Relaxed structures: Zn0.25Mg0.75Se/Zn0.5Cd0.5Se on InP(001)

Each layer is strained to the substrate's lattice, and an alloy is one quasirandom cell.

A superlattice of the two layers (Cd12Mg17Se48Zn19), relaxed in r2SCAN:
96
Lattice="8.3226 0 0 0 8.3226 0 0 0 35.0771" pbc="T T T"
Mg 4.112 4.138 0.721
Zn 0.036 0.024 0.783
Mg 4.119 0.014 0.761
Mg 0.033 4.146 0.776
Se 6.289 8.317 2.128
Se 6.221 4.167 2.157
Se 2.023 0.02 2.265
Se 2.085 4.15 2.299
Mg 6.243 2.076 3.607
Mg 6.244 6.247 3.631
Zn 2.059 6.256 3.634
Zn 2.057 2.076 3.663
Se 4.107 2.076 5.038
Se 0.033 2.083 5.058
Se 0.054 6.24 5.072
Se 4.089 6.247 5.053
Mg 0.03 0.011 6.548
Mg 4.119 0.012 6.54
Mg 4.114 4.149 6.546
Mg 0.029 4.15 6.555
Se 6.236 4.163 7.998
Se 6.233 8.319 7.983
Se 2.078 0.052 8.078
Se 2.068 4.1 8.095
Zn 2.063 2.063 9.509
Mg 6.238 2.069 9.48
Mg 2.075 6.248 9.507
Mg 6.246 6.251 9.489
Se 0.051 2.031 10.942
Se 4.096 2.093 10.912
Se 4.16 6.225 10.963
Se 0.002 6.294 10.99
Zn 0.031 0.015 12.382
Mg 4.132 0.009 12.392
Mg 4.126 4.149 12.449
Mg 0.028 4.155 12.404
Se 6.306 0.015 13.754
Se 6.262 4.154 13.856
Se 2.016 8.317 13.863
Se 2.051 4.17 13.966
Zn 2.051 2.049 15.259
Mg 6.293 2.051 15.288
Zn 2.049 6.277 15.299
Mg 6.293 6.278 15.268
Se 4.099 2.063 16.606
Se 4.116 6.259 16.631
Se 0.089 1.982 16.739
Se 0.066 6.353 16.765
Zn 0.065 0.022 18.225
Cd 4.106 4.148 18.217
Cd 0.06 4.155 18.24
Cd 4.114 0.013 18.261
Se 6.373 0.101 19.644
Se 6.238 4.065 19.771
Se 1.963 8.316 19.792
Se 2.09 4.172 19.917
Zn 2.049 2.047 21.182
Zn 6.285 2.045 21.15
Zn 2.049 6.28 21.209
Cd 6.293 6.285 21.199
Se 4.171 1.958 22.457
Se 0.001 2.08 22.579
Se 4.054 6.352 22.604
Se 0.126 6.24 22.725
Zn 0.035 0.042 23.995
Zn 4.128 0.041 23.99
Zn 0.035 4.116 24.002
Cd 4.12 4.106 24.004
Se 6.244 0.006 25.271
Se 2.082 0.125 25.396
Se 6.36 4.162 25.403
Se 1.957 4.046 25.529
Zn 2.048 2.041 26.943
Cd 2.042 6.292 26.935
Cd 6.297 6.295 26.949
Cd 6.297 2.036 26.957
Se 4.051 2.082 28.347
Se 0.131 1.942 28.488
Se 4.166 6.23 28.488
Se 0.009 6.366 28.628
Cd 4.116 0.043 30.019
Cd 0.038 4.109 30
Cd 4.108 4.106 30.042
Zn 0.04 0.038 30.057
Se 6.341 0.137 31.451
Se 1.98 0.007 31.577
Se 6.25 4.036 31.573
Se 2.054 4.156 31.695
Zn 2.048 2.045 32.987
Zn 6.274 2.046 32.997
Zn 2.045 6.278 32.972
Cd 6.277 6.288 32.953
Se 4.153 2.051 34.3
Se 0.009 2.019 34.399
Se 4.048 6.26 34.378
Se 0.112 6.309 34.479
